Relaxed structures: amorphous Zn45Ge30W20In5 oxide

A learned potential made each cell by melting and quenching, and DFT then relaxed it at 0 K.

A cell of the glass, with its volume free (Ge11In2O62W7Zn16), relaxed in r2SCAN+rVV10:
98
Lattice="10.8747 0 0 0 10.8747 0 0 0 10.8747" pbc="T T T"
O 9.289 4.192 0.003
O 5.121 1.253 0.111
Ge 6.648 9.224 0.52
Zn 7.703 5.357 0.583
Ge 0.875 0.114 0.734
O 6.365 3.953 0.715
Zn 3.413 9.367 0.748
O 1.346 5.702 0.831
O 10.049 10.143 0.758
Zn 10.454 6.402 1.121
Zn 4.849 6.632 1.104
O 0.432 1.754 1.318
O 3.228 7.626 1.438
O 6.668 7.704 1.432
Zn 9.403 2.766 1.468
O 2.602 3.519 1.559
Ge 5.286 0.643 1.735
O 6.808 10.556 1.712
O 8.701 6.271 2.055
O 1.287 9.977 2.159
O 4.196 10.332 2.303
Ge 6.233 3.885 2.498
O 5.592 5.592 2.54
Zn 10.481 9.112 2.498
O 10.701 3.813 2.638
O 0.407 7.33 2.643
O 5.567 2.062 2.738
W 1.429 2.717 2.802
O 7.967 3.544 2.793
Ge 2.172 7.341 2.813
O 2.457 1.311 3.141
Ge 7.567 7.522 3.065
O 8.704 8.958 3.102
O 8.453 0.81 3.501
O 2.659 5.812 3.531
Zn 2.784 10.348 3.723
In 9.132 4.962 3.763
O 0.093 1.516 3.938
O 6.463 8.695 4.003
Ge 7.472 10.168 4.006
O 2.557 8.462 4.092
O 5.584 3.838 4.233
Zn 4.472 5.509 4.188
O 1.864 3.593 4.335
O 7.628 6.404 4.459
O 6.114 0.351 4.715
Ge 5.531 2.076 4.692
Zn 1.31 5.509 4.926
W 9.588 1.116 4.955
O 10.351 5.341 5.293
O 3.998 1.58 5.384
O 4.639 7.002 5.421
O 8.559 10.349 5.506
O 9.13 2.65 5.696
O 3.308 9.827 5.846
Zn 2.802 2.91 5.916
Zn 6.58 7.191 6.005
W 3.25 7.985 6.123
O 1.809 6.946 6.177
O 10.753 0.367 6.282
O 6.401 2.534 6.28
Zn 4.914 10.785 6.349
O 4.251 4.248 6.468
Zn 10.26 4.05 6.658
O 1.35 3.636 6.91
O 6.404 8.842 7.043
O 6.581 5.435 7.235
Zn 8.14 9.547 7.278
W 5.741 3.857 7.367
O 8.964 7.736 7.637
O 3.749 8.001 7.83
W 0.418 0.078 8.024
O 1.864 1.288 8.008
O 1.139 9.416 7.998
O 4.892 0.084 8.245
O 9.421 4.89 8.266
O 9.339 10.625 8.401
O 10.417 2.559 8.505
Ge 1.287 3.1 8.577
Zn 5.229 9.052 8.587
O 7.42 3.144 8.746
O 4.875 3.141 8.825
W 9.018 6.553 8.936
O 1.321 4.762 9.333
In 3.643 1.096 9.449
Ge 9.02 3.206 9.434
O 7.475 6.45 9.825
O 0.161 0.479 9.872
O 2.364 2.731 9.995
Zn 6.26 2.616 10.228
O 10.181 7.08 10.17
O 7.813 9.628 10.161
Ge 9.166 10.837 10.231
O 8.654 1.66 10.599
O 5.128 8.96 10.559
O 3.938 5.422 10.658
O 2.461 10.757 10.758
W 2.401 4.589 10.866

A cell of the glass, with its volume free (Ge11In2O63W7Zn17), relaxed in r2SCAN+rVV10:
100
Lattice="11.2946 0 0 0 11.2946 0 0 0 11.2946" pbc="T T T"
Zn 4.904 1.783 0.047
Ge 0.008 2.659 0.029
O 9.585 2.115 0.135
Ge 6.348 4.979 0.195
O 0.123 10.687 0.242
O 3.092 1.56 0.53
O 2.701 8.394 0.536
W 1.837 0.311 0.551
O 2.315 4.511 0.718
O 8.385 10.724 0.787
O 4.941 5.892 1.053
O 10.954 7.27 1.085
Zn 10.133 0.408 1.316
O 0.59 1.715 1.407
O 8.208 7.431 1.435
O 5.714 9.095 1.445
Zn 8.659 3.325 1.554
Zn 4.237 7.772 1.557
O 5.715 1.597 1.84
O 6.795 4.176 1.842
Ge 3.518 5.072 1.798
Zn 7.223 0.507 1.904
O 2.156 10.781 2.084
O 9.455 4.987 2.212
W 9.744 6.729 2.244
O 8.677 1.694 2.672
Ge 5.691 3.108 2.725
O 3.162 6.54 2.706
O 4.065 3.778 2.863
In 7.406 8.841 2.866
O 10.485 10.887 3.135
O 11.187 6.312 3.534
O 9.218 7.916 3.7
Zn 1.088 10.514 3.726
O 7.689 10.755 3.664
Ge 9.17 0.478 3.886
O 0.015 3.228 3.941
Zn 1.794 7.055 3.851
O 6.209 7.808 4.262
O 6.158 2.998 4.381
O 0.992 8.693 4.464
Ge 11.059 4.855 4.555
O 1.369 0.792 4.908
O 3.998 1.711 5.082
Zn 10.509 8.094 5.11
Ge 0.147 1.974 5.219
O 1.333 5.372 5.242
O 3.506 7.588 5.184
O 5.231 5.237 5.314
O 9.804 1.219 5.354
O 3.005 10.152 5.393
Ge 4.792 3.349 5.494
O 9.662 5.049 5.538
W 5.161 7.015 5.499
W 3.282 0.439 6.174
O 3.235 3.896 6.193
In 1.939 8.606 6.477
O 0.384 2.932 6.703
O 5.65 2.825 6.948
O 11.191 8.225 6.867
Zn 10.071 4.188 7.147
W 1.935 4.976 7.051
O 5.613 7.443 7.153
O 4.624 0.022 7.269
O 2.741 6.494 7.284
O 2.107 0.789 7.483
O 0.27 5.467 7.705
O 2.811 9.161 8.289
Zn 1.296 2.235 8.402
O 5.091 4.907 8.538
Zn 10.844 7.246 8.457
O 2.222 3.977 8.632
W 5.442 3.164 8.744
O 9.594 3.477 8.809
Zn 5.241 6.827 9.052
Zn 3.949 11.225 9.121
O 8.965 0.075 9.16
O 4.14 1.995 9.213
O 7.023 2.559 9.239
O 9.459 6.302 9.439
Zn 8.78 1.862 9.554
O 3.265 6.64 9.781
O 0.902 7.929 9.786
W 2.666 8.359 10.004
O 4.685 8.652 10.023
Ge 9.547 4.699 10.077
O 0.896 1.717 10.158
Zn 2.636 4.859 10.239
O 7.187 9.209 10.15
O 9.634 8.781 10.288
O 6.58 6.388 10.425
Ge 8.655 10.225 10.368
O 2.588 10.553 10.445
Zn 8.202 7.414 10.548
O 5.384 11.292 10.642
O 5.298 3.687 10.836
O 11.067 4.386 10.985
Ge 5.724 9.637 11.018
O 8.166 4.446 11.15
Zn 11.269 8.836 11.293

A cell of the glass, with its volume free (Ge11In2O66W8Zn17), relaxed in r2SCAN+rVV10:
104
Lattice="10.9871 0 0 0 10.9871 0 0 0 10.9871" pbc="T T T"
O 10.493 3.073 0.049
O 4.643 0.166 0.112
O 1.49 9.071 0.106
Zn 10.52 9.433 0.112
O 7.808 3.32 0.172
Zn 8.956 1.7 0.346
W 0.382 4.717 0.26
O 8.104 6.572 0.251
O 1.828 5.933 0.414
O 10.498 0.326 0.644
Zn 3.104 2.63 0.649
O 4.108 4.322 0.888
W 4.046 6.097 0.987
O 8.7 9.115 1.004
W 7.319 8.044 1.134
Zn 8.285 4.896 1.284
O 5.752 6.486 1.28
O 3.424 9.79 1.583
O 6.356 0.865 1.695
O 1.624 3.594 1.668
O 10.27 5.203 1.657
W 4.745 0.107 2.181
O 3.738 1.579 2.189
Zn 2.119 8.495 2.264
O 6.039 9.265 2.313
Ge 10.386 0.494 2.41
O 9.105 1.706 2.402
O 3.345 6.854 2.52
O 7.641 7.538 2.918
O 0.477 7.707 3.01
O 0.804 1.255 3.103
O 7.597 4.583 3.099
O 10.092 9.915 3.082
Zn 7.461 1.351 3.191
Ge 1.379 2.941 3.238
Zn 10.976 5.924 3.398
Ge 6.899 8.871 3.918
O 1.908 9.703 3.922
O 4.512 10.962 4.012
O 0.411 4.139 4.127
O 5.079 5.043 4.133
Ge 0.284 9.076 4.231
O 7.25 10.675 4.219
Zn 4.288 6.887 4.274
O 6.303 2.498 4.379
Zn 2.517 0.456 4.512
W 6.614 4.296 4.528
O 2.418 2.48 4.598
O 9.573 6.235 4.769
O 5.563 8.166 4.899
Zn 5.925 0.671 5.326
O 8.105 8.612 5.309
O 10.659 10.315 5.474
O 2.954 6.514 5.615
O 0.565 7.861 5.637
Zn 8.672 10.444 5.653
O 8.369 3.726 5.778
O 7.053 5.684 5.835
In 0.975 3.317 6.027
W 9.061 5.538 6.27
O 7.67 1.128 6.376
O 10.495 1.858 6.399
O 1.943 0.527 6.499
W 2.096 7.688 6.647
O 3.317 8.98 6.607
In 6.786 7.837 6.666
Ge 8.84 2.298 6.806
O 4.915 0.761 6.926
O 10.486 4.718 6.912
O 5.446 3.777 6.968
O 2.268 4.296 7.172
W 0.348 10.878 7.235
O 8.675 6.786 7.562
O 9.377 10.54 7.555
Zn 3.41 10.667 7.597
Ge 5.049 2.227 7.837
O 0.975 9.317 7.753
O 5.342 6.938 7.866
Ge 5.45 5.214 8.109
O 1.909 6.885 8.244
O 6.904 9.287 8.222
O 8.829 2.911 8.466
O 3.478 2.207 8.607
Ge 2.766 3.842 8.726
O 0.341 0.795 8.767
Ge 8.423 9.918 8.885
O 6.98 4.982 8.978
O 6.175 2.163 9.19
O 4.149 4.831 9.203
O 3.51 9.662 9.266
Zn 5.071 8.389 9.355
Ge 7.452 3.353 9.463
Zn 9.08 6.823 9.506
O 9.535 8.717 9.56
O 8.136 0.27 10.027
O 10.539 5.627 9.957
Zn 1.952 7.509 10.028
O 1.726 3.606 10.084
Zn 0.607 1.634 10.411
O 3.891 7.229 10.541
Zn 6.414 0.03 10.671
O 6.33 8.843 10.771
Ge 2.977 10.342 10.847
O 2.26 0.952 10.949

A cell of the glass, with its volume free (Ge11In2O62W7Zn16), relaxed in r2SCAN+rVV10:
98
Lattice="10.8795 0 0 0 10.8795 0 0 0 10.8795" pbc="T T T"
Ge 2.482 9.642 0.071
W 7.605 0.604 0.248
O 10.533 2.039 0.162
O 0.789 10.001 0.189
O 7.943 2.476 0.446
O 9.639 4.806 0.451
O 6.025 10.762 0.547
Zn 10.183 8.783 0.59
O 1.501 4.19 0.656
Zn 1.517 2.259 0.941
W 9.518 3.217 1.224
O 7.306 8.277 1.158
Zn 4.273 0.38 1.401
O 5.992 4.92 1.422
Zn 4.243 3.922 1.532
O 3.404 9.381 1.525
O 2.42 6.793 1.732
O 8.098 0.585 2.119
O 2.361 1.034 2.115
O 4.87 2.125 2.068
Ge 1.792 5.183 2.09
O 9.86 7.827 2.172
O 10.691 2.823 2.565
O 8.365 3.644 2.68
Ge 6.976 4.7 2.825
Zn 8.012 7.923 2.916
O 2.932 4.194 2.99
O 0.326 5.401 3.034
Zn 3.03 8.27 3.194
O 0.256 10.519 3.247
Ge 10.807 7.05 3.43
O 7.5 6.18 3.527
Ge 7.805 0.344 3.819
W 1.715 0.442 3.752
Ge 5.221 2.311 3.785
O 5.979 3.861 3.995
O 1.267 7.961 4.117
O 6.113 0.814 4.183
O 4.568 7.477 4.214
O 7.698 9.443 4.167
O 3.019 10.194 4.233
Zn 10.267 2.312 4.424
O 1.4 2.057 4.577
O 8.938 1.054 4.847
O 9.725 7.177 4.822
Zn 2.427 3.768 4.935
O 4.053 2.219 5.084
Zn 8.041 6.062 5.429
O 3.169 5.57 5.477
In 10.876 8.729 5.717
W 4.572 6.58 5.78
O 8.956 4.486 5.922
O 6.725 7.381 5.949
Ge 7.372 8.993 5.933
O 0.748 10.655 5.85
O 0.804 4.453 6.018
O 5.65 5.22 6.274
In 5.115 0.763 6.382
O 10.515 2.268 6.55
O 8.97 8.938 6.688
O 6.277 10.055 6.673
O 6.639 2.256 6.758
W 10.285 4.159 7.091
Ge 0.136 0.732 7.169
O 4.04 7.654 7.221
Zn 5.087 3.68 7.349
O 1.263 8.26 7.353
O 3.43 10.424 7.64
O 4.23 1.887 7.898
Ge 2.869 8.803 7.865
O 10.135 5.774 8.039
O 3.361 4.416 8.081
O 9.856 0.049 8.285
Ge 7.458 2.536 8.275
O 9.023 3.286 8.415
O 1.318 0.921 8.515
O 0.779 3.766 8.648
Zn 8.988 9.223 8.626
Zn 0.532 7.157 8.775
Ge 3.059 1.076 8.868
O 6.289 3.674 8.931
O 7.127 8.938 9.184
O 7.356 1.08 9.34
W 2.29 4.272 9.471
O 2.609 8.467 9.618
O 1.771 6.045 9.723
Zn 9.248 5.878 9.771
O 9.869 7.831 9.785
Zn 10.716 0.479 9.977
O 7.323 6.164 9.998
O 2.696 2.474 10.094
O 3.448 0.119 10.342
Zn 5.938 4.682 10.404
O 4.928 7.622 10.505
W 6.673 7.798 10.454
O 3.954 4.811 10.689
O 8.959 10.325 10.799
Zn 3.289 6.716 10.877

A cell of the glass, with its volume free (Ge11In2O62W7Zn16), relaxed in r2SCAN+rVV10:
98
Lattice="11.0818 0 0 0 11.0818 0 0 0 11.0818" pbc="T T T"
O 3.906 3.587 0.134
O 8.709 6.861 0.083
O 6.508 2.462 0.17
Zn 3.029 10.981 0.24
O 4.441 9.422 0.273
O 1.205 3.916 0.405
O 9.961 9.013 0.544
O 7.098 5.123 0.981
Zn 8.306 9.621 1.147
O 1.231 10.564 1.237
O 4.073 0.998 1.502
Ge 6.805 3.462 1.515
O 9.879 4.304 1.567
O 7.99 0.348 1.685
Ge 3.95 2.742 1.679
Zn 8.126 6.492 1.951
O 7.175 8.354 1.95
O 5.306 3.522 2.52
O 2.457 2.999 2.57
O 10.72 1.234 2.666
O 7.883 2.764 2.743
Zn 9.887 3.029 3.07
O 5.204 6.869 3.148
O 4.89 9.658 3.067
W 0.465 10.786 3.231
Zn 3.991 0.25 3.32
O 10.46 9.364 3.338
W 6.043 8.397 3.421
W 7.623 0.77 3.483
O 2.205 10.354 3.569
O 8.396 6.646 3.782
O 5.943 1.245 3.869
O 7.586 10.078 3.99
Ge 2.51 2.948 4.347
Zn 9.959 7.648 4.352
O 8.745 1.3 4.74
O 3.322 1.43 4.745
O 9.61 3.964 4.734
Zn 4.46 5.854 4.662
Zn 5.423 3.085 4.799
O 3.724 4.093 4.797
Zn 8.004 4.989 4.836
O 0.514 6.727 4.801
O 0.371 0.279 4.999
O 0.94 3.184 5.002
O 6.163 8.421 5.248
O 6.118 4.931 5.328
O 3.438 7.355 5.375
Zn 10.492 1.987 5.491
Zn 0.052 4.898 5.585
Zn 2.252 0.002 5.651
Ge 1.781 7.188 5.949
Zn 7.798 9.27 5.894
O 9.075 7.913 6.192
O 6.032 2.107 6.458
Zn 4.622 8.421 6.596
O 3.797 10.174 6.618
O 1.841 5.511 6.665
O 7.65 4.227 7.024
O 1.395 8.44 7.067
O 7.102 10.611 7.054
O 5.639 6.832 7.164
O 10.138 5.423 7.326
O 10.315 2.098 7.364
O 2.103 0.894 7.47
O 4.441 4.425 7.496
W 6.141 5.195 7.523
Ge 9.27 6.92 7.631
W 6.404 0.996 7.746
Ge 2.911 5.22 8.036
Ge 3.342 10.92 8.15
In 9.211 3.579 8.179
O 7.753 6.433 8.462
O 4.849 0.714 8.709
O 5.168 9.03 8.651
In 0.539 1.326 8.763
O 7.631 1.696 8.839
O 2.093 3.876 8.838
O 9.883 8.038 8.825
O 3.189 6.656 8.92
Zn 2.037 8.192 8.887
O 6.18 4.821 9.357
O 2.63 10.062 9.483
O 10.57 2.864 9.911
O 10.603 11.015 9.851
O 8.8 4.503 10.049
O 2.136 1.499 10.264
Ge 7.444 5.77 10.275
W 5.737 8.882 10.3
Ge 2.425 3.2 10.407
O 11.072 5.975 10.414
O 0.857 8.371 10.448
Ge 10.237 7.58 10.475
O 7.139 10.075 10.498
O 6.2 7.175 10.598
Zn 7.383 0.909 10.857
W 10.559 4.327 11.015
Ge 0.274 9.982 10.979

A cell of the glass, with its volume free (Ge11In2O66W8Zn17), relaxed in r2SCAN+rVV10:
104
Lattice="11.09 0 0 0 11.09 0 0 0 11.09" pbc="T T T"
O 2.638 4.728 0.018
O 7.019 9.494 0.162
O 4.918 3.045 0.548
Ge 3.178 3.119 0.456
Zn 7.956 11.073 0.658
O 9.949 5.148 0.805
O 3.883 7.64 0.763
Ge 2.966 9.171 0.927
Ge 8.474 4.268 1.032
O 1.461 10.107 1.049
O 10.678 7.85 1.157
O 4.056 10.55 1.304
Zn 1.763 0.866 1.46
O 6.286 0.737 1.705
O 7.161 5.171 1.801
Zn 3.11 6.253 1.804
O 11.022 0.977 1.948
O 8.703 2.721 1.861
Ge 10.811 6.249 1.89
O 2.467 2.593 1.969
Zn 10.883 9.772 2.011
Zn 5.418 4.127 2.129
O 8.99 10.395 2.165
O 1.321 5.734 2.297
O 2.478 8.333 2.652
Ge 10.181 2.15 2.872
W 5.132 10.766 2.866
O 3.946 5.011 3.005
Zn 7.679 6.54 3.016
Zn 7.408 1.684 3.23
Zn 1.803 3.988 3.202
O 10.947 3.627 3.325
O 9.783 6.204 3.332
O 4.995 9.105 3.362
O 6.158 3.097 3.622
O 8.124 8.178 3.713
Ge 8.26 9.883 3.67
O 4.111 0.735 3.834
O 6.824 10.897 3.938
O 11.047 9.486 4.009
O 9.203 1.436 4.165
W 2.58 8.23 4.463
Zn 10.199 7.751 4.609
Zn 9.923 4.815 4.732
O 6.779 5.851 4.747
O 1.079 0.796 4.97
Ge 6.582 4.06 5.007
Zn 3.914 5.203 5.023
O 1.145 7.338 4.977
O 2.34 4.036 5.127
O 3.959 7.205 5.06
O 2.807 9.826 5.165
O 8.249 3.776 5.312
O 9.041 10.029 5.29
Zn 2.962 0.747 5.437
W 11.011 10.647 5.58
O 9.411 6.538 5.929
O 10.689 3.679 6.062
O 5.249 3.993 6.131
Ge 7.706 6.507 6.224
In 9.08 2.232 6.387
O 6.991 8.085 6.432
Ge 1.255 3.783 6.467
O 7.129 1.187 6.708
O 4.204 1.492 6.702
O 10.148 0.554 6.814
O 0.692 9.611 6.768
Zn 7.875 9.861 6.758
O 5.306 10.149 6.791
In 4.966 8.081 7.004
O 1.541 2.269 7.329
O 4.54 6.067 7.304
W 5.568 0.676 7.503
O 7.225 5.443 7.544
O 2.932 8.451 7.5
O 1.48 5.149 7.575
W 5.165 4.588 8.148
O 9.173 2.85 8.344
O 2.174 0.092 8.391
O 6.265 3.011 8.529
O 7.619 10.249 8.539
W 1.947 9.385 8.65
O 3.606 3.939 8.677
O 5.718 8.181 9.029
W 1.359 1.74 9.134
O 5.161 0.606 9.25
O 0.395 8.801 9.27
Ge 7.845 2.715 9.374
W 1.729 5.298 9.409
Zn 7.646 5.898 9.403
O 2.862 6.655 9.413
O 0.976 3.466 9.598
Ge 7.199 8.96 9.634
O 11.033 0.955 9.664
O 5.637 5.471 9.687
O 8.433 7.605 9.66
O 0.263 6.106 9.905
O 2.975 9.327 10.137
Zn 4.587 7.169 10.153
Zn 10.253 7.717 10.328
O 7.967 4.202 10.422
O 7.582 1.479 10.555
O 2.626 1.684 10.583
Zn 5.626 1.306 10.979
